Relaxed point defects in ZrSn3O8 (Pmn21)

Each is one defect in a periodic cell, named by the atoms that it adds and removes. Nearby atoms may have rearranged, and its site needn't be the most stable one. Unless it was free, the lattice is the bulk crystal's, which may come from another functional.

One interstitial Zr atom (O96Sn36Zr13, charge +4), loosely relaxed in r2SCAN:
145
Lattice="0 0 9.5778 9.6436 0 0 0 19.1581 0" pbc="T T T"
Sn 0.023 6.079 0.021
Sn 3.204 6.078 0.021
Sn 0.036 15.414 0.048
Sn 3.192 15.416 0.046
Sn 6.435 15.377 0.069
Zr 6.433 1.051 0.496
O 1.614 0.316 0.853
O 1.612 5.119 0.938
O 4.86 5.113 0.882
O 8.01 5.114 0.88
O 1.612 9.857 0.935
O 4.828 9.868 0.941
O 8.041 9.869 0.942
O 4.695 0.236 0.965
O 8.172 0.236 0.966
O 1.615 14.546 0.987
O 4.81 14.596 1.026
O 8.061 14.597 1.027
O 3.244 2.773 1.382
O 9.628 2.772 1.382
O 6.434 12.234 1.44
O 0.056 16.969 1.423
O 3.172 16.969 1.423
O 6.436 16.969 1.385
O 0.001 7.497 1.473
O 3.225 7.497 1.473
O 6.435 7.513 1.462
O 0.008 12.21 1.458
O 3.218 12.208 1.459
O 6.435 2.587 1.787
Sn 1.614 3.654 2.378
Sn 4.768 3.813 2.399
Sn 8.103 3.815 2.397
Sn 1.612 8.435 2.394
Sn 4.827 8.44 2.398
Sn 8.043 8.44 2.398
Sn 1.614 13.071 2.421
Sn 4.822 13.067 2.412
Sn 8.047 13.066 2.41
Zr 4.774 17.756 2.376
Zr 8.098 17.755 2.377
Zr 1.613 17.968 2.435
O 6.436 18.985 3.048
O 0.058 4.623 3.326
O 3.17 4.622 3.328
O 0.005 9.318 3.344
O 3.221 9.318 3.343
O 0.001 14.018 3.338
O 3.226 14.019 3.338
O 6.436 14.005 3.345
O 6.435 4.552 3.384
O 6.435 9.309 3.353
O 3.268 18.817 3.397
O 9.604 18.82 3.395
O 1.614 2.141 3.832
O 4.65 2.263 3.757
O 8.22 2.267 3.756
O 4.825 6.939 3.807
O 8.046 6.939 3.807
O 1.615 16.41 3.826
O 1.615 6.991 3.854
O 1.613 11.664 3.88
O 4.828 11.661 3.875
O 8.042 11.661 3.874
O 4.845 16.395 3.885
O 8.027 16.395 3.885
Zr 6.437 1.477 4.133
Zr 0.019 1.224 4.836
Zr 3.215 1.218 4.842
Sn 0.025 6.107 4.77
Sn 3.204 6.105 4.771
Sn 6.434 6.111 4.766
Sn 0.007 10.755 4.811
Sn 3.22 10.754 4.811
Sn 6.435 10.762 4.81
Sn 0.034 15.438 4.777
Sn 3.196 15.439 4.778
Sn 6.435 15.394 4.802
O 5.054 0.461 5.74
O 7.816 0.466 5.728
O 1.613 5.119 5.713
O 4.81 5.179 5.691
O 8.061 5.181 5.688
O 1.612 9.865 5.749
O 4.832 9.867 5.747
O 8.038 9.866 5.747
O 1.614 14.575 5.747
O 1.613 0.338 5.781
O 4.811 14.667 5.83
O 8.061 14.672 5.834
O 6.432 2.926 6.073
O -0.001 12.238 6.241
O 3.225 12.236 6.241
O 6.434 12.272 6.221
O 0.087 16.993 6.165
O 3.143 16.995 6.168
O 6.434 16.991 6.16
O 3.271 2.736 6.299
O 9.594 2.74 6.298
O 0.008 7.501 6.253
O 3.217 7.501 6.253
O 6.434 7.496 6.256
Zr 6.447 1.171 7.093
Sn 1.612 3.691 7.157
Sn 4.79 3.851 7.186
Sn 8.077 3.859 7.185
Sn 1.612 8.417 7.193
Sn 4.823 8.419 7.185
Sn 8.046 8.419 7.185
Sn 1.613 13.101 7.19
Sn 4.821 13.106 7.2
Sn 8.047 13.107 7.2
Zr 4.76 17.605 7.165
Zr 8.113 17.592 7.164
Zr 1.612 17.959 7.273
O 3.327 18.855 8.043
O 9.537 18.852 8.042
O 6.433 4.593 8.134
O 0.003 9.3 8.136
O 3.222 9.301 8.136
O 6.434 9.281 8.147
O 0.013 14.037 8.134
O 3.213 14.038 8.133
O 6.434 14.031 8.141
O 0.03 4.54 8.199
O 3.195 4.537 8.202
O 6.435 18.698 8.237
O 5.056 2.032 8.52
O 7.817 2.032 8.52
O 1.61 2.129 8.519
O 1.613 6.936 8.626
O 4.807 6.915 8.603
O 8.062 6.915 8.603
O 1.613 11.67 8.645
O 4.829 11.671 8.647
O 8.04 11.672 8.646
O 4.821 16.336 8.677
O 8.051 16.333 8.677
O 1.613 16.427 8.67
Zr 0.01 1.269 9.508
Zr 3.218 1.274 9.503
Sn 6.434 6.13 9.562
Sn 0.007 10.759 9.576
Sn 3.218 10.758 9.576
Sn 6.434 10.756 9.577

One interstitial Sn atom (O96Sn37Zr12, charge +2), loosely relaxed in r2SCAN:
145
Lattice="0 0 9.5778 9.6436 0 0 0 19.1581 0" pbc="T T T"
Zr 0.022 1.345 0.041
Zr 6.396 1.346 0.04
Sn 3.212 6.023 -0.001
Sn 3.207 15.523 0.002
Sn 0.026 10.668 0.058
Sn 6.401 10.67 0.057
Sn 0.048 15.48 0.207
Sn 6.366 15.478 0.209
O 1.603 0.342 0.925
O 4.814 0.339 0.921
O 8.03 0.299 0.859
O 1.602 5.08 0.912
O 4.82 5.079 0.912
O 8.033 5.109 0.933
O 1.644 9.805 0.934
O 4.78 9.806 0.932
O 1.654 14.517 0.929
O 4.757 14.525 0.938
O 8.034 9.783 0.964
O 8.03 14.55 0.952
O 3.204 17.019 1.428
O 3.208 2.737 1.45
O 6.435 2.761 1.497
O 9.626 2.762 1.497
O 0.014 7.442 1.459
O 3.212 7.426 1.478
O 6.408 7.442 1.46
O 0.005 12.16 1.468
O 3.212 12.169 1.455
O 6.417 12.162 1.467
O 0.009 16.98 1.543
O 6.409 16.98 1.542
Sn 1.622 3.696 2.405
Sn 4.794 3.695 2.405
Sn 8.031 3.749 2.428
Sn 8.033 8.316 2.38
Sn 1.619 8.358 2.399
Sn 4.803 8.36 2.399
Sn 8.033 13.034 2.379
Sn 1.625 13.051 2.389
Sn 4.795 13.052 2.391
Zr 1.621 18.015 2.386
Zr 4.795 18.013 2.381
Zr 8.03 18.038 2.379
O 0.009 14.07 3.205
O 6.41 14.067 3.206
O 3.209 4.598 3.335
O 3.212 9.282 3.335
O 6.437 9.258 3.31
O 9.63 9.257 3.309
O 3.207 14.046 3.326
O 3.21 18.907 3.336
O 6.427 18.937 3.302
O 9.632 18.941 3.3
O 0.016 4.566 3.368
O 6.402 4.568 3.366
O 1.664 2.189 3.821
O 4.753 2.188 3.822
O 8.029 2.218 3.792
O 8.034 16.502 3.847
O 1.602 6.929 3.872
O 4.821 6.93 3.872
O 8.034 6.9 3.852
O 1.613 11.647 3.857
O 4.816 11.649 3.862
O 8.037 11.676 3.902
O 1.646 16.541 3.899
O 4.772 16.536 3.891
Sn 0.042 15.527 4.58
Sn 6.378 15.529 4.576
Zr 0.032 1.355 4.708
Zr 6.384 1.351 4.709
Sn 0.022 10.677 4.746
Sn 6.408 10.679 4.748
Sn 0.001 6.032 4.807
Sn 3.211 6.038 4.8
Sn 6.422 6.032 4.806
Sn 3.214 10.73 4.807
Sn 3.209 15.469 4.79
Zr 3.208 1.205 4.867
O 8.03 14.457 5.516
O 1.54 0.239 5.695
O 4.874 0.243 5.7
O 8.031 0.39 5.669
O 1.606 5.1 5.727
O 4.816 5.099 5.726
O 8.033 5.09 5.718
O 1.613 9.801 5.715
O 4.814 9.804 5.717
O 1.542 14.638 5.708
O 4.876 14.634 5.701
O 8.036 9.928 5.816
O 0.01 2.745 6.235
O 6.409 2.744 6.235
O 6.438 7.477 6.249
O 0.103 12.156 6.202
O 3.217 12.245 6.234
O 6.334 12.161 6.206
O 3.212 16.944 6.25
O 3.207 2.704 6.286
O 3.213 7.449 6.272
O 9.629 7.477 6.251
O 6.64 16.88 6.373
O 9.41 16.882 6.377
Sn 8.043 12.63 7.093
Sn 1.605 3.692 7.19
Sn 4.814 3.69 7.189
Sn 8.031 3.662 7.166
Sn 1.607 8.374 7.186
Sn 4.817 8.374 7.186
Sn 8.033 8.38 7.203
Sn 1.619 13.157 7.172
Sn 4.815 13.16 7.173
Sn 8.023 15.519 7.186
Zr 1.61 17.873 7.169
Zr 4.808 17.877 7.176
Zr 8.035 18.494 7.297
O 6.583 14.219 8.017
O 9.456 14.203 8.007
O 3.21 4.577 8.123
O 0.006 9.293 8.122
O 3.212 9.323 8.092
O 6.419 9.293 8.122
O 3.214 14.141 8.061
O 3.205 18.827 8.083
O 0.113 18.941 8.146
O 6.31 18.94 8.146
O 6.441 4.528 8.153
O 9.621 4.528 8.153
O 8.031 2.045 8.481
O 1.606 2.204 8.607
O 4.811 2.202 8.605
O 1.605 6.919 8.637
O 4.82 6.919 8.637
O 8.034 6.922 8.647
O 1.569 11.736 8.672
O 4.859 11.735 8.671
O 1.553 16.437 8.688
O 4.863 16.446 8.697
O 8.037 11.598 8.756
O 8.031 16.617 8.841
Zr 3.208 1.276 9.542
Sn 3.213 10.767 9.537
Sn 0.001 6.021 9.57
Sn 6.422 6.021 9.571

One interstitial Sn atom (O96Sn37Zr12, charge +3, atomic moments summing to 0.9 μB), loosely relaxed in r2SCAN:
145
Lattice="0 0 9.5778 9.6436 0 0 0 19.1581 0" pbc="T T T"
Zr 0.023 1.347 0.043
Zr 6.397 1.348 0.042
Sn 0.023 10.67 0.056
Sn 6.401 10.671 0.056
Sn 0.047 15.471 0.209
Sn 6.372 15.469 0.212
O 1.604 0.336 0.926
O 4.815 0.335 0.924
O 8.031 0.294 0.865
O 1.601 5.089 0.913
O 4.819 5.089 0.913
O 8.033 5.12 0.935
O 1.642 9.814 0.929
O 4.779 9.815 0.928
O 1.653 14.504 0.924
O 4.763 14.507 0.928
O 8.032 14.533 0.945
O 8.033 9.792 0.96
O 3.207 17.006 1.423
O 3.208 2.742 1.45
O 6.434 2.766 1.495
O 9.627 2.766 1.495
O 3.21 7.438 1.475
O 0.013 7.454 1.456
O 6.407 7.454 1.457
O 0.004 12.158 1.472
O 3.21 12.166 1.46
O 6.417 12.159 1.471
O 0.007 16.965 1.545
O 6.411 16.965 1.545
Sn 1.622 3.704 2.405
Sn 4.795 3.703 2.405
Sn 8.031 3.754 2.426
Sn 8.032 8.32 2.378
Sn 1.617 8.363 2.397
Sn 4.803 8.364 2.396
Sn 1.624 13.047 2.392
Sn 4.795 13.047 2.393
Sn 8.033 13.028 2.382
Zr 1.621 18.012 2.383
Zr 4.797 18.011 2.381
Zr 8.031 18.036 2.381
O 0.007 14.064 3.207
O 6.414 14.063 3.207
O 3.209 4.605 3.336
O 3.211 9.295 3.328
O 6.436 9.27 3.303
O 9.628 9.27 3.303
O 3.209 14.043 3.324
O 3.21 18.891 3.34
O 6.427 18.924 3.308
O 9.634 18.926 3.307
O 0.016 4.572 3.368
O 6.403 4.572 3.367
O 1.666 2.186 3.818
O 4.752 2.186 3.818
O 8.03 2.216 3.786
O 1.602 6.941 3.874
O 4.821 6.941 3.874
O 8.033 6.911 3.855
O 1.608 11.655 3.868
O 4.817 11.656 3.871
O 8.035 11.682 3.912
O 1.646 16.522 3.897
O 4.776 16.519 3.893
O 8.034 16.478 3.852
Sn 0.044 15.519 4.583
Sn 6.379 15.519 4.581
Zr 0.032 1.357 4.706
Zr 6.385 1.356 4.707
Sn 0.019 10.677 4.748
Sn 6.407 10.677 4.749
Sn 0.001 6.038 4.808
Sn 3.211 6.045 4.801
Sn 6.422 6.039 4.807
Sn 3.212 10.729 4.806
Sn 3.211 15.465 4.791
Zr 3.209 1.207 4.865
O 8.032 14.437 5.532
O 1.541 0.235 5.698
O 4.876 0.238 5.701
O 8.031 0.391 5.668
O 1.606 5.11 5.728
O 4.815 5.109 5.727
O 8.032 5.1 5.72
O 1.61 9.812 5.717
O 4.814 9.814 5.717
O 1.544 14.623 5.707
O 4.877 14.621 5.703
O 8.035 9.939 5.818
O 0.01 2.748 6.233
O 6.408 2.747 6.233
O 6.437 7.49 6.248
O 9.628 7.49 6.249
O 0.09 12.159 6.213
O 3.213 12.243 6.236
O 6.337 12.161 6.214
O 3.208 2.706 6.285
O 3.211 7.463 6.271
O 3.212 16.931 6.252
O 6.644 16.866 6.368
O 9.415 16.868 6.369
Sn 8.036 12.638 7.098
Sn 1.605 3.696 7.189
Sn 4.814 3.695 7.189
Sn 8.031 3.665 7.166
Sn 1.606 8.379 7.186
Sn 4.816 8.379 7.187
Sn 8.033 8.382 7.204
Sn 1.615 13.153 7.169
Sn 4.81 13.154 7.169
Sn 8.028 15.525 7.181
Zr 1.613 17.878 7.171
Zr 4.806 17.881 7.175
Zr 8.034 18.499 7.289
O 6.604 14.198 8.002
O 9.45 14.191 7.996
O 3.211 4.581 8.123
O 0.004 9.307 8.116
O 3.211 9.338 8.086
O 6.419 9.307 8.117
O 3.212 14.131 8.057
O 3.208 18.813 8.091
O 6.442 4.531 8.154
O 9.621 4.531 8.154
O 0.11 18.926 8.151
O 6.313 18.927 8.152
O 8.032 2.039 8.478
O 1.606 2.199 8.603
O 4.812 2.198 8.603
O 1.603 6.93 8.638
O 4.819 6.93 8.639
O 8.033 6.932 8.649
O 1.565 11.747 8.673
O 4.859 11.746 8.673
O 1.546 16.413 8.682
O 4.874 16.417 8.687
O 8.034 11.611 8.758
O 8.033 16.596 8.845
Zr 3.209 1.284 9.548
Sn 3.211 10.77 9.537
Sn 0.001 6.026 9.569
Sn 3.211 6.028 9.576
Sn 6.421 6.026 9.57
Sn 3.209 15.516 9.576

O in place of one Zr atom (O97Sn36Zr11, charge -2), loosely relaxed in r2SCAN:
144
Lattice="0 0 9.5778 9.6436 0 0 0 19.1581 0" pbc="T T T"
Sn 0.004 6.03 0.003
Sn 3.214 10.761 0
Sn 6.428 10.758 0.001
Sn 9.64 10.763 -0.001
Sn 3.216 15.478 0.02
Sn 6.426 15.495 0.009
Sn 9.641 15.495 0.012
Zr 3.229 1.117 0.078
O 1.625 5.142 0.938
O 4.828 5.126 0.919
O 8.035 5.114 0.911
O 1.604 9.82 0.91
O 4.82 9.821 0.914
O 8.037 9.817 0.91
O 1.601 14.518 0.917
O 4.826 14.506 0.905
O 8.035 14.522 0.914
O 4.827 0.288 0.996
O 1.825 0.213 1.068
O 7.886 0.266 1.073
O 0.129 2.834 1.294
O 6.439 2.769 1.446
O 3.261 2.767 1.463
O -0.001 7.467 1.479
O 3.216 7.477 1.476
O 6.428 7.468 1.468
O 3.212 12.166 1.493
O 6.43 12.163 1.495
O 9.641 12.166 1.495
O 0.002 16.927 1.454
O 3.24 16.891 1.481
O 6.412 16.91 1.467
Sn 8.03 3.644 2.345
Zr 8.047 17.975 2.341
Sn 1.692 3.664 2.396
Sn 4.852 3.654 2.382
Sn 1.607 8.399 2.39
Sn 4.825 8.39 2.394
Sn 8.033 8.39 2.39
Sn 1.606 13.125 2.406
Sn 4.822 13.122 2.404
Sn 8.035 13.127 2.404
Zr 1.602 17.937 2.364
Zr 4.83 17.91 2.401
O 0.015 4.549 3.252
O 3.254 4.621 3.32
O 6.445 4.599 3.314
O 3.214 9.319 3.317
O 6.431 9.324 3.31
O 9.641 9.318 3.314
O 3.217 14.02 3.334
O 6.426 14.022 3.333
O 9.642 14.022 3.332
O 0.01 18.815 3.397
O 3.237 18.778 3.441
O 6.408 18.791 3.421
O 1.616 2.185 3.807
O 4.796 2.175 3.806
O 8.075 2.173 3.756
O 8.031 16.377 3.849
O 8.027 6.949 3.857
O 1.605 6.953 3.851
O 4.83 6.972 3.881
O 1.605 11.67 3.871
O 4.821 11.669 3.871
O 8.036 11.674 3.873
O 1.613 16.367 3.859
O 4.82 16.372 3.861
Sn 9.637 6.021 4.749
Zr 0.008 1.206 4.789
Zr 3.217 1.196 4.789
Zr 6.43 1.236 4.757
Sn 3.22 6.038 4.791
Sn 6.417 5.998 4.805
Sn 3.213 10.758 4.793
Sn 6.429 10.758 4.792
Sn 9.64 10.758 4.792
Sn 3.208 15.495 4.8
Sn 6.438 15.505 4.793
Sn 9.637 15.508 4.786
O 1.606 0.315 5.735
O 8.022 0.355 5.739
O 1.595 5.113 5.67
O 4.792 5.101 5.719
O 8.053 5.101 5.675
O 1.604 9.817 5.699
O 4.821 9.816 5.7
O 8.034 9.813 5.698
O 1.6 14.525 5.714
O 4.823 14.532 5.714
O 8.036 14.524 5.711
O 4.84 0.345 5.76
O 6.375 2.832 6.113
O 0.015 2.76 6.247
O 9.643 7.463 6.246
O 3.214 16.949 6.226
O 9.632 16.948 6.216
O 6.425 16.959 6.218
O 3.142 2.71 6.317
O 3.207 7.475 6.26
O 6.427 7.46 6.263
O 3.214 12.167 6.283
O 6.427 12.165 6.285
O 9.641 12.163 6.288
Sn 8.003 3.663 7.148
Sn 4.806 3.615 7.212
Sn 1.569 3.722 7.178
Sn 1.6 8.396 7.181
Sn 4.82 8.398 7.181
Sn 8.037 8.387 7.177
Sn 1.605 13.127 7.189
Sn 4.821 13.128 7.188
Sn 8.035 13.13 7.189
Zr 1.558 17.948 7.235
Zr 4.823 17.894 7.154
Zr 8.074 17.979 7.239
O 6.394 4.693 8.028
O 3.194 4.641 8.082
O 9.611 4.662 8.067
O 3.21 9.333 8.093
O 6.43 9.33 8.091
O 9.64 9.332 8.091
O 3.214 14.028 8.12
O 6.427 14.036 8.117
O 9.642 14.035 8.12
O 0.006 18.783 8.072
O 6.394 18.784 8.146
O 3.219 18.87 8.101
O 7.729 2.234 8.434
O 4.777 2.189 8.633
O 4.811 16.392 8.649
O 1.605 6.984 8.667
O 4.812 7.003 8.677
O 8.041 6.992 8.679
O 1.605 11.681 8.662
O 4.822 11.678 8.66
O 8.034 11.683 8.663
O 1.617 16.389 8.663
O 8.032 16.393 8.654
O 1.559 2.436 8.904
Zr 6.558 1.204 9.544
O 0.295 2.134 9.509
Sn 3.219 6.038 9.576
Sn 6.425 6.032 9.557

O in place of one Zr atom (O97Sn36Zr11, charge -1, atomic moments summing to 0.9 μB), loosely relaxed in r2SCAN:
144
Lattice="0 0 9.5778 9.6436 0 0 0 19.1581 0" pbc="T T T"
O 0.26 2.02 0.013
Sn 0 6.039 0.005
Sn 3.213 6.035 0.002
Sn 6.428 10.765 -0.001
Sn 0 15.493 0.007
Sn 3.218 15.478 0.013
Sn 6.429 15.489 0.006
Zr 3.253 1.104 0.083
O 1.611 5.119 0.934
O 4.824 5.113 0.914
O 8.037 5.087 0.907
O 1.603 9.825 0.907
O 4.82 9.822 0.91
O 8.036 9.823 0.908
O 1.605 14.534 0.922
O 4.827 14.524 0.913
O 8.038 14.536 0.919
O 4.846 0.288 0.984
O 1.817 0.238 1.064
O 7.902 0.278 1.064
O 0.107 2.779 1.266
O 0.004 16.941 1.444
O 3.245 2.765 1.452
O 6.431 2.756 1.459
O 3.214 7.469 1.478
O 6.427 7.462 1.469
O 9.64 7.464 1.481
O -0.001 12.177 1.49
O 3.214 12.177 1.489
O 6.429 12.175 1.49
O 3.241 16.912 1.462
O 6.42 16.924 1.454
Zr 8.049 17.952 2.348
Sn 1.697 3.678 2.408
Sn 4.837 3.65 2.38
Sn 7.986 3.666 2.383
Sn 1.606 8.409 2.386
Sn 4.823 8.398 2.39
Sn 8.03 8.402 2.386
Sn 1.607 13.128 2.405
Sn 4.823 13.126 2.404
Sn 8.036 13.13 2.403
Zr 1.606 17.935 2.355
Zr 4.831 17.885 2.407
O 0.005 4.538 3.232
O 3.254 4.624 3.321
O 6.416 4.607 3.325
O 3.214 9.316 3.318
O 6.428 9.321 3.311
O 9.64 9.314 3.317
O 0 14.031 3.329
O 3.217 14.03 3.332
O 6.428 14.031 3.332
O 0.009 18.822 3.378
O 3.243 18.791 3.42
O 6.413 18.803 3.401
O 1.607 2.19 3.795
O 4.799 2.193 3.825
O 8.068 2.182 3.765
O 1.604 6.949 3.838
O 8.021 6.944 3.845
O 4.827 6.975 3.882
O 1.606 11.672 3.867
O 4.821 11.672 3.869
O 8.035 11.675 3.868
O 1.619 16.383 3.855
O 4.826 16.378 3.86
O 8.032 16.389 3.85
Sn 9.634 6.042 4.736
Zr 0.004 1.193 4.783
Zr 3.214 1.185 4.78
Zr 6.426 1.217 4.758
Sn 3.221 6.049 4.788
Sn 6.41 6.017 4.808
Sn 3.213 10.761 4.791
Sn 6.428 10.762 4.79
Sn 9.64 10.763 4.79
Sn 0.001 15.508 4.783
Sn 3.21 15.496 4.801
Sn 6.441 15.499 4.799
O 1.59 5.108 5.645
O 1.605 0.313 5.722
O 4.834 0.341 5.748
O 8.024 0.347 5.729
O 4.79 5.084 5.723
O 8.052 5.095 5.655
O 1.603 9.818 5.698
O 4.821 9.816 5.701
O 8.033 9.814 5.698
O 1.604 14.539 5.717
O 4.824 14.543 5.716
O 8.042 14.538 5.714
O 6.401 2.777 6.193
O 3.223 16.965 6.219
O 6.424 16.969 6.214
O 9.641 16.956 6.206
O 3.132 2.687 6.34
O 0.009 2.753 6.25
O 3.204 7.466 6.266
O 6.426 7.455 6.272
O 9.64 7.456 6.251
O 3.213 12.175 6.277
O 6.429 12.174 6.278
O 9.642 12.172 6.281
Sn 1.563 3.733 7.144
Sn 8.013 3.688 7.14
Sn 4.798 3.612 7.219
Sn 1.599 8.402 7.182
Sn 4.817 8.403 7.186
Sn 8.036 8.395 7.181
Sn 1.605 13.13 7.186
Sn 4.822 13.127 7.184
Sn 8.037 13.131 7.186
Zr 1.561 17.946 7.233
Zr 4.827 17.892 7.156
Zr 8.083 17.963 7.232
O 6.402 4.665 8.045
O 3.169 4.592 8.112
O 9.624 4.65 8.074
O 3.208 9.327 8.099
O 6.428 9.323 8.099
O 9.639 9.324 8.099
O 0 14.039 8.118
O 3.216 14.034 8.116
O 6.428 14.041 8.112
O 0.006 18.796 8.061
O 6.412 18.829 8.125
O 3.221 18.887 8.096
O 7.886 2.286 8.534
O 4.814 2.187 8.647
O 1.604 6.97 8.662
O 4.807 6.975 8.661
O 8.037 6.976 8.672
O 1.606 11.683 8.657
O 4.822 11.679 8.655
O 8.034 11.683 8.656
O 1.619 16.397 8.659
O 4.817 16.406 8.651
O 8.033 16.4 8.653
O 1.45 2.383 8.929
Zr 6.565 1.188 9.563
Sn 6.422 6.032 9.561
Sn 3.214 10.768 9.576
Sn 9.641 10.771 9.575

O in place of one Sn atom (O97Sn35Zr12, charge -2), loosely relaxed in r2SCAN:
144
Lattice="0 0 9.5778 9.6436 0 0 0 19.1581 0" pbc="T T T"
Sn 0.002 6.019 0.012
Sn 3.212 6.022 0.011
Sn 6.429 6.019 0.012
Sn 6.423 10.749 0.01
Sn 3.217 10.762 0.027
Sn 9.638 10.752 0.019
Sn 3.176 15.508 0.029
O 9.347 14.564 0.096
O 8.038 14.309 0.666
O 1.618 0.318 0.934
O 4.833 0.338 0.943
O 8.017 0.334 0.933
O 1.607 5.108 0.932
O 4.82 5.113 0.933
O 8.038 5.11 0.933
O 1.607 9.808 0.916
O 4.827 9.798 0.917
O 8.033 9.811 0.927
O 4.874 14.555 0.909
O 1.83 14.588 1.11
O 3.281 17.035 1.412
O 0 2.75 1.457
O 3.213 2.755 1.457
O 6.429 2.766 1.452
O 0.004 7.464 1.491
O 3.211 7.462 1.493
O 6.431 7.459 1.491
O 0.026 12.125 1.536
O 3.258 12.125 1.542
O 6.447 12.148 1.514
O 6.416 16.947 1.455
O 9.621 17.055 1.454
Zr 1.565 17.813 2.295
Zr 8.088 17.882 2.325
Sn 1.606 3.649 2.401
Sn 4.82 3.654 2.4
Sn 8.039 3.651 2.401
Sn 1.607 8.398 2.411
Sn 4.82 8.385 2.405
Sn 8.041 8.384 2.407
Sn 8.072 13.059 2.423
Sn 1.645 13.159 2.407
Sn 4.845 13.151 2.395
Zr 4.824 17.964 2.42
O 0.001 4.623 3.308
O 3.213 4.621 3.312
O 6.43 4.618 3.315
O 3.216 9.334 3.322
O 6.433 9.312 3.324
O 9.642 9.332 3.332
O 9.629 14.018 3.342
O 6.487 14.066 3.276
O 0.021 18.86 3.349
O 3.204 18.856 3.341
O 6.44 18.876 3.339
O 3.271 13.958 3.452
O 1.601 2.211 3.833
O 4.819 2.207 3.822
O 8.045 2.21 3.829
O 1.612 16.357 3.834
O 4.819 16.382 3.818
O 8.039 16.396 3.838
O 1.607 6.982 3.895
O 4.82 6.976 3.892
O 8.039 6.975 3.894
O 1.596 11.695 3.891
O 4.851 11.68 3.879
O 8.038 11.669 3.92
Zr 0.006 1.175 4.792
Zr 3.195 1.199 4.77
Zr 6.439 1.22 4.771
Sn 0.002 6.022 4.798
Sn 3.212 6.025 4.797
Sn 6.429 6.025 4.796
Sn 6.422 10.73 4.804
Sn 0.011 10.771 4.824
Sn 3.218 10.791 4.784
Sn 3.219 15.5 4.802
Sn 6.428 15.52 4.777
Sn 9.633 15.503 4.789
O 1.615 0.343 5.743
O 4.822 0.342 5.72
O 8.024 0.347 5.734
O 1.607 5.115 5.72
O 4.822 5.122 5.721
O 8.036 5.12 5.723
O 1.611 9.841 5.726
O 4.806 9.817 5.714
O 8.045 9.833 5.738
O 4.835 14.564 5.726
O 8.02 14.554 5.727
O 1.578 14.581 5.783
O 3.236 17.035 6.13
O 6.397 17.037 6.134
O 0 2.76 6.247
O 3.216 2.761 6.246
O 6.427 2.765 6.25
O 9.632 16.999 6.171
O 0.002 7.471 6.275
O 3.21 7.466 6.278
O 6.427 7.475 6.268
O 3.184 12.188 6.285
O 6.386 12.155 6.275
O 9.628 12.235 6.327
Sn 1.607 3.65 7.182
Sn 4.818 3.661 7.181
Sn 8.04 3.656 7.181
Sn 1.608 8.395 7.197
Sn 4.814 8.391 7.197
Sn 8.036 8.384 7.199
Sn 4.787 13.127 7.191
Sn 7.951 13.111 7.181
Sn 1.599 13.156 7.246
Zr 1.597 17.842 7.245
Zr 4.812 17.936 7.162
Zr 8.036 17.879 7.22
O 0.002 4.622 8.099
O 3.211 4.622 8.1
O 6.431 4.617 8.103
O 0 9.329 8.11
O 3.21 9.332 8.116
O 6.427 9.32 8.106
O 3.207 14.013 8.14
O 6.377 14.024 8.103
O 3.231 18.93 8.078
O 6.397 18.936 8.075
O 9.64 18.888 8.112
O 9.491 14.053 8.219
O 1.815 16.472 8.546
O 7.808 16.511 8.544
O 1.602 2.213 8.632
O 4.815 2.233 8.633
O 8.049 2.215 8.624
O 4.781 16.423 8.604
O 1.606 6.978 8.684
O 4.821 6.973 8.681
O 8.037 6.973 8.684
O 1.595 11.698 8.693
O 4.818 11.666 8.665
O 8.025 11.663 8.662
Zr 6.428 1.244 9.544
Sn 6.404 15.568 9.516
Zr 0.004 1.205 9.568
Zr 3.213 1.221 9.559
